Relaxed surfaces of ReRu3Si4 (Im-3m)

Miller indices refer to the conventional cell with roughly a = 5.9 Å. A slab's termination, or an adsorbate's site, needn't be the most stable one. Unless it was free, the lattice is the bulk crystal's, which may come from another functional.

A (110) slab (3 Re, 9 Ru and 12 Si atoms), relaxed in r2SCAN with the first 8 atoms held:
24
Lattice="5.065 0 0 -1.6883 4.7753 0 0 0 24.8589" pbc="T T F"
Si 0.844 1.194 11.396
Ru 3.377 1.194 11.396
Ru 0 3.582 11.396
Si 2.533 3.582 11.396
Ru 0 0 13.463
Si 2.533 0 13.463
Si -0.844 2.388 13.463
Re 1.688 2.388 13.463
Si 0.82 1.16 7.251
Ru 3.353 1.21 7.314
Ru 0.023 3.565 7.314
Si 2.556 3.615 7.251
Si 2.533 0 9.274
Si -0.844 2.388 9.274
Re 0 0 9.372
Ru 1.688 2.388 9.359
Ru 3.385 1.188 15.498
Ru -0.009 3.588 15.498
Si 0.852 1.204 15.553
Si 2.525 3.571 15.553
Re 0 0 17.537
Ru 1.688 2.388 17.521
Si 2.533 0 17.642
Si -0.844 2.388 17.642

A (100) slab (4 Re, 12 Ru and 16 Si atoms), relaxed in r2SCAN:
32
Lattice="5.8486 0 0 0 5.8486 0 0 0 26.2171" pbc="T T F"
Si 1.469 1.469 7.586
Si 4.38 4.38 7.586
Ru 0 0 8.727
Ru 2.924 0 8.782
Ru 0 2.924 8.782
Re 2.924 2.924 8.839
Si 4.438 1.41 10.038
Si 1.41 4.438 10.038
Si 1.447 1.447 10.231
Si 4.402 4.402 10.231
Ru 2.924 2.924 11.646
Re 0 0 11.654
Ru 2.924 0 11.67
Ru 0 2.924 11.67
Si 1.455 1.455 13.142
Si 4.379 1.47 13.076
Si 1.47 4.379 13.076
Si 4.394 4.394 13.142
Ru 2.924 0 14.547
Ru 0 2.924 14.547
Ru 0 0 14.571
Re 2.924 2.924 14.564
Si 4.371 1.477 15.986
Si 1.477 4.371 15.986
Si 1.514 1.514 16.179
Si 4.335 4.335 16.179
Re 0 0 17.379
Ru 2.924 0 17.435
Ru 0 2.924 17.435
Ru 2.924 2.924 17.49
Si 4.393 1.455 18.631
Si 1.455 4.393 18.631

A (321) slab (7 Re, 21 Ru and 28 Si atoms), relaxed in r2SCAN with the first 24 atoms held:
56
Lattice="5.065 0 0 -1.6883 12.6344 0 0 0 26.2432" pbc="T T F"
Ru 1.688 2.256 11.168
Si 4.221 2.256 11.168
Si 0.844 8.573 11.168
Ru 3.377 8.573 11.168
Ru 0 0 11.949
Si 2.533 0 11.949
Si -0.844 6.317 11.949
Re 1.688 6.317 11.949
Ru 0 4.061 12.731
Si 2.533 4.061 12.731
Si -0.844 10.378 12.731
Ru 1.688 10.378 12.731
Si 0.844 1.805 13.512
Re 3.377 1.805 13.512
Ru 0 8.122 13.512
Si 2.533 8.122 13.512
Si 0.844 5.866 14.294
Ru 3.377 5.866 14.294
Ru 0 12.183 14.294
Si 2.533 12.183 14.294
Ru 1.688 3.61 15.075
Si 4.221 3.61 15.075
Si 0.844 9.927 15.075
Re 3.377 9.927 15.075
Ru 1.764 0.853 7.447
Si 4.272 0.855 7.412
Si 0.827 11.275 8.073
Ru 3.354 11.273 8.128
Si 2.436 2.748 8.812
Si -0.819 9.035 8.807
Re -0.075 2.697 8.902
Ru 1.707 9.039 8.888
Si 0.843 0.437 9.61
Si 2.51 6.781 9.596
Ru 3.387 0.43 9.698
Ru -0.035 6.823 9.654
Si 0.868 4.582 10.243
Ru 3.362 4.533 10.333
Re -0.017 10.83 10.443
Si 2.517 10.804 10.363
Ru 0.042 1.337 15.766
Si 2.569 1.399 15.87
Ru 1.719 7.653 15.908
Si -0.835 7.71 15.99
Re 0.017 5.437 16.569
Si -0.855 11.737 16.63
Ru 1.662 11.814 16.561
Si 2.558 5.381 16.708
Ru 3.461 3.107 17.357
Si 2.596 9.492 17.398
Ru 0.099 9.57 17.369
Si 0.955 3.337 17.458
Re 1.511 1.013 18.103
Si 4.015 0.845 18.306
Ru 3.279 11.316 18.801
Si 0.75 11.484 18.881

A (211) slab (5 Re, 15 Ru and 20 Si atoms), relaxed in r2SCAN:
40
Lattice="5.065 0 0 0 8.2711 0 0 0 26.4583" pbc="T T F"
Si 2.569 1.957 7.386
Ru 0.064 2.119 7.445
Si 0.943 0.076 8.373
Ru 3.266 4.111 8.52
Si 0.769 4.15 8.479
Re 3.452 8.227 8.548
Si 4.213 2.069 9.632
Si 4.16 6.118 9.599
Ru 1.58 6.24 9.609
Ru 1.74 2.044 9.729
Si 2.526 0.019 10.839
Si 2.511 4.168 10.818
Ru 5.057 0.078 10.895
Re 5.057 4.065 10.865
Si 0.838 6.208 11.924
Ru 3.432 6.209 11.983
Si 0.856 2.054 12.06
Ru 3.317 2.096 12.107
Si 4.221 0.023 13.229
Si 4.221 4.169 13.229
Ru 1.688 4.253 13.229
Re 1.688 8.147 13.229
Ru 0.059 2.096 14.351
Si 2.52 2.054 14.399
Si 2.539 6.208 14.534
Ru 5.01 6.209 14.476
Si 0.851 0.019 15.619
Ru 3.384 0.078 15.564
Re 3.384 4.065 15.593
Si 0.866 4.168 15.64
Ru 1.636 2.044 16.729
Si 4.229 2.069 16.826
Ru 1.797 6.24 16.849
Si 4.282 6.118 16.86
Ru 0.111 4.111 17.938
Re 4.99 8.227 17.91
Si 2.608 4.15 17.979
Si 2.434 0.076 18.085
Ru 3.312 2.119 19.014
Si 0.808 1.957 19.072
